Relaxed surfaces of AuLiF6 (R-3)

Miller indices refer to the conventional cell with roughly a = 4.9 Å, c = 13.4 Å. A slab's termination, or an adsorbate's site, needn't be the most stable one. Unless it was free, the lattice is the bulk crystal's, which may come from another functional.

A (11-26) slab (7 Au, 42 F and 7 Li atoms), relaxed in r2SCAN+rVV10:
56
Lattice="7.2151 0 0 -3.2795 7.7609 0 0 0 26.8855" pbc="T T F"
F 0.787 4.747 7.011
F 1.696 2.238 7.152
F 3.168 4.205 8.16
Au 1.365 3.608 8.4
F -0.439 2.996 8.604
Li 5.008 3.774 8.661
F 0.609 0.222 8.772
F -1.634 5.548 8.753
F 1.029 5.019 9.677
F 1.976 2.462 9.824
F -0.221 7.54 9.869
Au -1.985 6.846 10.113
Li 1.588 6.764 10.239
F 3.472 6.128 10.328
F 5.528 0.891 10.44
F 4.541 3.371 10.444
F 0.95 0.388 11.459
F -0.234 2.924 11.52
F -1.301 5.662 11.474
Li 1.63 2.236 11.725
Au 5.232 2.211 11.795
F 3.476 1.512 12.056
F 2.278 4.1 12.085
F 1.27 6.597 12.129
F 5.917 1.053 13.144
F 4.921 3.539 13.125
F 3.72 6.114 13.179
Li -1.639 5.405 13.443
Au 1.968 5.405 13.443
F 1.299 1.997 13.742
F 0.217 4.696 13.706
F -0.985 7.271 13.761
F 3.74 1.537 14.829
F 2.667 4.213 14.756
F 1.659 6.71 14.8
Au 1.984 0.839 15.091
Li 5.586 0.813 15.161
F 0.235 0.125 15.365
F -0.948 2.661 15.426
F -1.978 5.148 15.411
F 1.688 2.158 16.445
F -0.605 7.439 16.442
Li 2.348 4.046 16.646
F 0.465 4.683 16.557
Au -1.294 3.965 16.773
F 4.157 3.27 17.017
F 5.241 0.587 17.061
F 2.908 5.791 17.209
F -0.608 2.827 18.114
F -1.644 5.262 18.132
Li -1.071 7.037 18.225
F 0.44 0.054 18.281
Au 2.571 7.202 18.485
F 0.769 6.606 18.725
F 5.52 0.811 19.733
F 3.15 6.063 19.874

A (2-1-16) slab (7 Au, 42 F and 7 Li atoms), relaxed in r2SCAN+rVV10:
56
Lattice="7.2151 0 0 -3.2795 7.7609 0 0 0 27.9044" pbc="T T F"
F -0.304 4.252 7.052
F 0.591 6.264 8.568
F 1.801 3.906 8.67
F 2.974 1.206 8.785
Au -0.003 4.504 8.895
F -1.808 5.119 9.077
F -0.611 2.698 9.218
Li 3.558 4.501 9.202
F 5.046 0.665 10.394
F 3.986 3.107 10.368
F 2.96 5.842 10.409
Au 3.281 1.353 10.642
Li -0.385 1.488 10.7
F 0.307 4.736 10.787
F 1.517 2.048 10.866
F -0.695 7.363 10.916
F -2.183 5.289 12.007
F -3.264 7.754 11.971
F -1.039 2.633 12.091
Li -0.296 5.917 12.226
Au 3.281 5.994 12.291
F 3.588 1.531 12.535
F 2.618 4.229 12.582
F 1.521 6.677 12.564
F 0.009 4.535 13.649
F 1.095 2.075 13.652
F -0.99 7.142 13.747
Au -0.656 2.772 13.952
Li 2.951 2.772 13.952
F 3.613 6.162 14.157
F 5.894 1.009 14.256
F 4.808 3.469 14.252
F 3.285 1.315 15.322
F 1.103 6.627 15.34
F 2.315 4.013 15.369
Au -0.657 7.31 15.613
Li 2.919 7.387 15.678
F -0.274 2.91 15.814
F 0.871 0.254 15.898
F -1.328 5.55 15.933
F 4.386 3.495 17.038
F 3.319 5.942 16.988
F 5.596 0.807 17.117
Li -0.927 4.055 17.204
Au 2.622 4.19 17.263
F 1.917 2.436 17.536
F 0.857 4.878 17.51
F -0.337 7.462 17.496
Li 2.345 1.042 18.703
F -0.701 2.845 18.686
F 0.496 0.425 18.827
Au 5.906 1.039 19.01
F 2.929 4.337 19.119
F 4.102 1.638 19.234
F 2.033 7.04 19.337
F 6.206 1.292 20.853
